Relaxed point defects in Zr5BN4 (I4/m)

Each is one defect in a periodic cell, named by the atoms that it adds and removes. Nearby atoms may have rearranged, and its site needn't be the most stable one. Unless it was free, the lattice is the bulk crystal's, which may come from another functional.

P in place of one Zr atom (B8N32PZr39), relaxed in r2SCAN:
80
Lattice="-7.3602 7.3602 0 7.3602 0 9.2579 14.7204 14.7204 18.5157" pbc="T T T"
N -1.454 4.416 2.312
Zr -5.15 8.114 2.277
B 3.68 3.68 4.64
N 0.748 5.142 4.641
N -2.219 6.606 4.629
Zr -2.958 8.817 4.627
Zr 1.469 2.95 4.672
N 4.431 1.457 6.941
Zr 3.687 3.66 6.947
N -1.454 11.777 6.946
Zr 0.724 5.145 6.954
N 2.924 5.897 6.953
B 0.004 7.365 6.951
Zr 2.211 8.114 6.98
Zr -0.7 9.59 6.971
N 6.495 2.181 9.258
Zr 5.901 4.36 9.258
Zr 2.954 5.857 9.258
N 5.143 6.585 9.258
Zr 0.018 7.413 9.258
N 2.271 7.998 9.258
Zr 4.39 8.771 9.258
P 1.794 10.804 9.258
B 3.626 11.056 9.258
N 0.841 12.391 9.258
Zr 8.097 5.131 11.618
Zr 5.145 6.613 11.561
B 7.357 7.345 11.569
N 4.418 8.821 11.568
Zr 6.612 9.572 11.567
Zr 3.652 11.041 11.598
N 5.886 11.792 11.566
N 2.927 13.257 11.581
Zr 2.204 15.442 11.576
N 8.792 2.915 11.696
Zr 8.829 10.31 13.843
Zr 10.312 5.899 13.903
Zr 7.356 7.37 13.889
N 9.576 8.112 13.89
N 6.603 9.574 13.886
Zr 5.897 11.761 13.88
N 8.108 12.503 13.875
N 5.141 13.966 13.887
Zr 4.403 16.177 13.889
N 8.792 10.275 16.077
Zr 12.505 6.613 16.213
N 11.778 8.821 16.205
Zr 11.012 11.041 16.176
Zr 8.097 12.491 16.155
N 10.287 13.257 16.193
B 7.357 14.705 16.204
Zr 9.564 15.442 16.197
Zr 6.612 16.932 16.207
N 5.886 19.152 16.208
Zr 14.711 7.402 18.516
N 13.941 9.574 18.516
Zr 13.254 11.774 18.516
Zr 10.323 13.302 18.516
N 12.513 13.97 18.516
N 9.563 15.469 18.516
Zr 11.746 16.165 18.516
Zr 8.811 17.656 18.516
B 11.04 18.381 18.516
N 8.101 19.862 18.516
N 16.17 10.284 20.814
Zr 15.445 12.505 20.82
Zr 12.498 13.996 20.829
B 14.724 14.725 20.823
N 11.791 16.177 20.832
Zr 14.02 16.95 20.802
Zr 11.047 18.38 20.826
N 10.284 20.617 20.821
Zr 17.672 13.26 23.128
Zr 14.716 14.73 23.142
N 16.936 15.473 23.142
N 13.963 16.934 23.146
B 11.04 18.401 23.133
Zr 13.258 19.121 23.151
Zr 19.858 13.996 25.46
N 16.17 17.645 25.476

P in place of one B atom (B7N32PZr40), relaxed in r2SCAN:
80
Lattice="-7.3602 7.3602 0 7.3602 0 9.2579 14.7204 14.7204 18.5157" pbc="T T T"
N -1.46 4.458 2.314
Zr -5.012 8.144 2.314
Zr 1.465 2.955 4.629
B 3.68 3.68 4.63
N 0.746 5.148 4.631
N -2.213 6.614 4.631
Zr -2.944 8.826 4.64
N 4.433 1.459 6.945
Zr 3.68 3.68 6.943
Zr 0.738 5.139 6.937
N 2.927 5.901 6.945
B 0 7.36 6.905
Zr 2.221 8.099 6.937
Zr -0.738 9.582 6.937
N -1.459 11.793 6.942
Zr 0 7.36 9.144
N 6.609 2.222 9.245
Zr 5.895 4.416 9.247
N 2.222 8.111 9.245
Zr 4.416 8.826 9.247
B 3.68 3.68 9.257
Zr 2.955 5.895 9.258
N 5.148 6.614 9.256
Zr 7.36 7.36 9.268
Zr 1.465 10.316 9.258
N 0.746 12.508 9.256
N 8.811 2.919 11.572
Zr 8.121 5.155 11.572
Zr 5.155 6.599 11.572
B 7.36 7.36 11.572
N 4.458 8.82 11.572
Zr 6.599 9.565 11.572
Zr 3.68 11.04 11.572
N 5.91 11.801 11.572
N 2.903 13.26 11.572
Zr 2.205 15.481 11.572
Zr 10.305 5.895 13.897
Zr 7.36 7.36 13.876
N 9.573 8.106 13.889
N 6.614 9.573 13.889
Zr 8.826 10.305 13.897
B 11.04 11.04 13.888
Zr 5.895 11.765 13.887
N 8.111 12.499 13.9
N 5.138 13.969 13.9
Zr 4.405 16.186 13.887
Zr 7.36 14.72 14
Zr 12.499 6.622 16.208
N 11.793 8.82 16.2
N 8.82 10.287 16.202
Zr 11.04 11.04 16.201
Zr 8.099 12.499 16.208
N 10.287 13.261 16.2
B 7.36 14.72 16.24
Zr 9.582 15.459 16.208
Zr 6.622 16.942 16.208
N 5.901 19.154 16.202
N 13.975 9.573 18.514
B 11.04 11.04 18.514
Zr 13.255 11.765 18.516
Zr 10.305 13.255 18.505
N 12.499 13.969 18.503
N 9.573 15.466 18.514
Zr 11.765 16.186 18.516
Zr 8.826 17.665 18.505
N 8.111 19.859 18.503
N 16.18 10.263 20.83
Zr 15.504 12.372 20.83
Zr 12.372 13.937 20.83
P 14.72 14.72 20.83
N 11.801 16.171 20.83
Zr 13.937 17.069 20.83
Zr 11.04 18.401 20.83
N 10.28 20.63 20.83
Zr 17.676 13.255 23.145
N 16.942 15.471 23.158
N 13.969 16.942 23.158
Zr 13.255 19.136 23.155
Zr 19.859 13.982 25.453
N 16.18 17.647 25.458

P in place of one N atom (B8N31PZr40), relaxed in r2SCAN:
80
Lattice="-7.3602 7.3602 0 7.3602 0 9.2579 14.7204 14.7204 18.5157" pbc="T T T"
N -1.486 4.427 2.34
Zr -5.134 8.084 2.332
Zr 1.47 2.937 4.643
B 3.679 3.679 4.628
N -2.215 6.613 4.63
Zr -0.006 7.376 4.638
Zr -2.947 8.826 4.629
N 0.754 5.147 4.683
N 4.436 1.466 6.941
Zr 3.677 3.68 6.938
Zr 0.734 5.143 6.944
N 2.934 5.894 6.945
B 0.009 7.363 6.945
Zr 2.226 8.084 6.928
Zr -0.725 9.579 6.942
N -1.486 11.787 6.92
N 6.597 2.197 9.259
Zr 5.801 4.369 9.259
Zr 2.942 5.896 9.259
N 5.12 6.624 9.259
N 2.245 8.075 9.259
Zr 4.413 8.826 9.259
Zr 1.495 10.176 9.259
P 0.761 12.52 9.259
N 8.835 2.904 11.596
Zr 5.143 6.631 11.575
B 7.36 7.373 11.59
N 4.434 8.824 11.576
Zr 6.626 9.591 11.588
Zr 3.68 11.045 11.576
N 5.899 11.797 11.574
N 2.956 13.27 11.598
Zr 2.225 15.454 11.578
Zr 8.089 5.137 11.717
N 8.114 12.507 13.835
Zr 10.323 5.903 13.896
N 9.582 8.113 13.888
N 6.609 9.579 13.889
Zr 8.831 10.297 13.875
B 11.039 11.039 13.89
Zr 5.892 11.767 13.878
N 5.146 13.973 13.888
Zr 4.413 16.186 13.888
Zr 8.089 12.497 16.059
Zr 12.503 6.631 16.201
N 11.794 8.824 16.199
N 8.835 10.264 16.18
Zr 11.041 11.045 16.199
N 10.316 13.27 16.178
B 7.36 14.732 16.186
Zr 9.585 15.454 16.198
Zr 6.626 16.951 16.188
N 5.899 19.157 16.202
Zr 14.686 7.491 18.517
N 13.955 9.614 18.517
B 11.053 11.037 18.517
Zr 13.272 11.77 18.517
Zr 10.45 13.316 18.517
N 12.559 13.987 18.517
Zr 14.717 14.706 18.517
N 9.587 15.503 18.517
Zr 11.776 16.189 18.517
Zr 8.816 17.677 18.517
B 11.006 18.39 18.517
N 8.114 19.864 18.517
N 16.182 10.291 20.829
Zr 15.455 12.503 20.832
Zr 12.515 13.996 20.845
B 14.729 14.723 20.831
N 11.796 16.186 20.834
Zr 13.995 16.939 20.834
Zr 11.038 18.401 20.837
N 10.294 20.615 20.831
Zr 17.683 13.264 23.138
Zr 14.714 14.736 23.138
N 16.943 15.473 23.146
N 13.969 16.939 23.145
Zr 13.252 19.127 23.155
Zr 19.875 13.995 25.446
N 16.182 17.651 25.463
